Relaxed crystal structures

BaCd2(AsO4)2 (R-3), relaxed in r2SCAN:
{"group": "R-3", "cell": {"a": 5.321, "c": 22.346}, "sites": [["Ba", "3a", 0, 0, 0], ["Cd", "6c", 0, 0, 0.1824], ["As", "6c", 0, 0, 0.4162], ["O", "6c", 0, 0, 0.342], ["O", "18f", 0.0098, 0.3874, 0.2252]]}

BaHg2(AsO4)2 (R-3), relaxed in r2SCAN:
{"group": "R-3", "cell": {"a": 5.44, "c": 21.543}, "sites": [["Ba", "3a", 0, 0, 0], ["Hg", "6c", 0, 0, 0.1985], ["As", "6c", 0, 0, 0.4131], ["O", "6c", 0, 0, 0.3358], ["O", "18f", 0.01, 0.406, 0.2271]]}

BaHg2(AsO4)2 (P-1), relaxed in r2SCAN:
{"group": "P-1", "cell": {"a": 5.622, "b": 5.536, "c": 7.631, "alpha": 105.49, "beta": 91.69, "gamma": 123.67}, "sites": [["Ba", "1a", 0, 0, 0], ["Hg", "2i", 0.1949, 0.4087, 0.6013], ["As", "2i", 0.4243, 0.8127, 0.2374], ["O", "2i", 0.3485, 0.6553, 0.0063], ["O", "2i", 0.2225, 0.8652, 0.6872], ["O", "2i", 0.8041, 0.087, 0.695], ["O", "2i", 0.6127, 0.453, 0.6669]]}

BaAg2Te2O8 (C2), relaxed in r2SCAN:
{"group": "C2", "cell": {"a": 6.668, "b": 13.31, "c": 5.026, "beta": 110.93}, "sites": [["Ba", "2a", 0, 0.335, 0], ["Ag", "2a", 0, 0.7523, 0], ["Ag", "2b", 0, 0.6488, 0.5], ["Te", "2a", 0, 0.0681, 0], ["Te", "2b", 0, 0.9324, 0.5], ["O", "4c", 0.2018, 0.164, 0.9938], ["O", "4c", 0.1922, 0.8366, 0.4591], ["O", "4c", 0.1677, 0.9566, 0.9027], ["O", "4c", 0.1671, 0.044, 0.4028]]}

BaAg2Te2O8 (P1), relaxed in r2SCAN:
{"group": "P1", "cell": {"a": 7.259, "b": 7.234, "c": 5.075, "alpha": 82.68, "beta": 101.61, "gamma": 55.38}, "sites": [["Ba", "1a", 0.335, 0.335, 0], ["Ag", "1a", 0.8015, 0.5433, 0.2655], ["Ag", "1a", 0.5659, 0.7472, 0.6681], ["Te", "1a", 0.0318, 0.0825, -0.1715], ["Te", "1a", 0.9675, 0.8778, 0.3438], ["O", "1a", 0.2915, 1.0518, 0.7717], ["O", "1a", 0.9063, 0.383, -0.133], ["O", "1a", 0.1329, 0.565, 0.3483], ["O", "1a", 0.6988, -0.0918, 0.366], ["O", "1a", 0.148, 0.7787, 0.7428], ["O", "1a", 0.792, 0.0682, -0.0576], ["O", "1a", 0.2045, 0.9004, 0.2324], ["O", "1a", 0.8343, 0.1939, 0.4313]]}

BaAu2(AsO4)2 (P-1), relaxed in r2SCAN:
{"group": "P-1", "cell": {"a": 5.465, "b": 5.891, "c": 7.071, "alpha": 100.11, "beta": 100.24, "gamma": 70.52}, "sites": [["Ba", "1h", 0.5, 0.5, 0.5], ["Au", "2i", 0.2221, 0.8392, 0.0277], ["As", "2i", 0.7893, 0.8162, 0.277], ["O", "2i", 0.1102, 0.718, 0.2327], ["O", "2i", 0.6524, 0.1009, 0.204], ["O", "2i", 0.6211, 0.6333, 0.1421], ["O", "2i", 0.7933, 0.8073, 0.5092]]}

Rb2BaTe2O8 (R-3m), relaxed in r2SCAN:
{"group": "R-3m", "cell": {"a": 6.132, "c": 22.401}, "sites": [["Ba", "3a", 0, 0, 0], ["Rb", "6c", 0, 0, 0.1968], ["Te", "6c", 0, 0, 0.4014], ["O", "6c", 0, 0, 0.3202], ["O", "18h", 0.4959, 0.5041, 0.2392]]}

Cs2BaTe2O8 (Cm), relaxed in r2SCAN:
{"group": "Cm", "cell": {"a": 10.86, "b": 6.238, "c": 8.633, "beta": 115.19}, "sites": [["Ba", "2a", 0.986, 0, 0], ["Cs", "2a", 0.8099, 0, 0.4071], ["Cs", "2a", 0.2052, 0, 0.5927], ["Te", "2a", 0.4066, 0, 0.1914], ["Te", "2a", 0.6138, 0, 0.8088], ["O", "2a", 0.3645, 0, 0.9636], ["O", "2a", 0.7278, 0, 0.0362], ["O", "2a", 0.2577, 0, 0.238], ["O", "2a", 0.7301, 0, 0.7061], ["O", "4b", 0.5092, 0.2393, 0.2801], ["O", "4b", 0.5089, 0.2412, 0.7484]]}

Tl2BaTe2O8 (R-3m), relaxed in r2SCAN:
{"group": "R-3m", "cell": {"a": 6.13, "c": 22.156}, "sites": [["Ba", "3a", 0, 0, 0], ["Tl", "6c", 0, 0, 0.1964], ["Te", "6c", 0, 0, 0.4017], ["O", "6c", 0, 0, 0.3193], ["O", "18h", 0.4962, 0.5038, 0.2387]]}

Rb2BaTe2O8 (P-1), relaxed in r2SCAN:
{"group": "P-1", "cell": {"a": 8.078, "b": 7.364, "c": 5.122, "alpha": 75.88, "beta": 109.79, "gamma": 118.54}, "sites": [["Ba", "1g", 0, 0.5, 0.5], ["Rb", "2i", 0.5031, 0.2607, 0.8018], ["Te", "2i", 0.0231, 0.1312, 0.2146], ["O", "2i", 0.2251, 0.3668, 0.3776], ["O", "2i", 0.8715, 0.261, -0.0215], ["O", "2i", 0.1331, 0.9514, 0.5124], ["O", "2i", 0.1618, 0.1403, 0.962]]}

BaHg2(AsO4)2 (P21/c), relaxed in r2SCAN:
{"group": "P2_1/c", "cell": {"a": 9.605, "b": 13.808, "c": 6.594, "beta": 94.6}, "sites": [["Ba", "4e", 0.9666, 0.134, 0.8431], ["Hg", "4e", 0.6977, 0.0841, 0.3553], ["Hg", "4e", 0.3588, 0.187, 0.1187], ["As", "4e", 0.1089, 0.1195, 0.386], ["As", "4e", 0.601, 0.0888, 0.8425], ["O", "4e", 0.0989, 0.0531, 0.174], ["O", "4e", 0.4782, 0.1768, 0.8718], ["O", "4e", 0.9578, 0.1757, 0.4298], ["O", "4e", 0.6957, 0.1348, 0.6551], ["O", "4e", 0.2186, 0.2162, 0.3344], ["O", "4e", 0.7259, 0.0924, 0.0418], ["O", "4e", 0.1656, 0.0618, 0.6005], ["O", "4e", 0.5368, 0.9798, 0.7803]]}

BaHg2(AsO4)2 (C2/m), relaxed in r2SCAN:
{"group": "C2/m", "cell": {"a": 9.165, "b": 6.776, "c": 7.153, "beta": 102.63}, "sites": [["Ba", "2a", 0, 0, 0], ["Hg", "4h", 0, 0.2824, 0.5], ["As", "4i", 0.308, 0, 0.792], ["O", "4i", 0.1266, 0, 0.6716], ["O", "4i", 0.3141, 0, 0.0244], ["O", "8j", 0.1102, 0.2909, 0.2762]]}

BaHg2(AsO4)2 (P-1), relaxed in r2SCAN:
{"group": "P-1", "cell": {"a": 5.847, "b": 6.388, "c": 6.493, "alpha": 72.25, "beta": 68.38, "gamma": 84.99}, "sites": [["Ba", "1a", 0, 0, 0], ["Hg", "2i", 0.2636, 0.3519, 0.2957], ["As", "2i", 0.348, 0.8103, 0.3928], ["O", "2i", 0.1768, 0.7985, 0.665], ["O", "2i", 0.1885, 0.6731, 0.2914], ["O", "2i", 0.3576, 0.0696, 0.2013], ["O", "2i", 0.3646, 0.2751, 0.655]]}
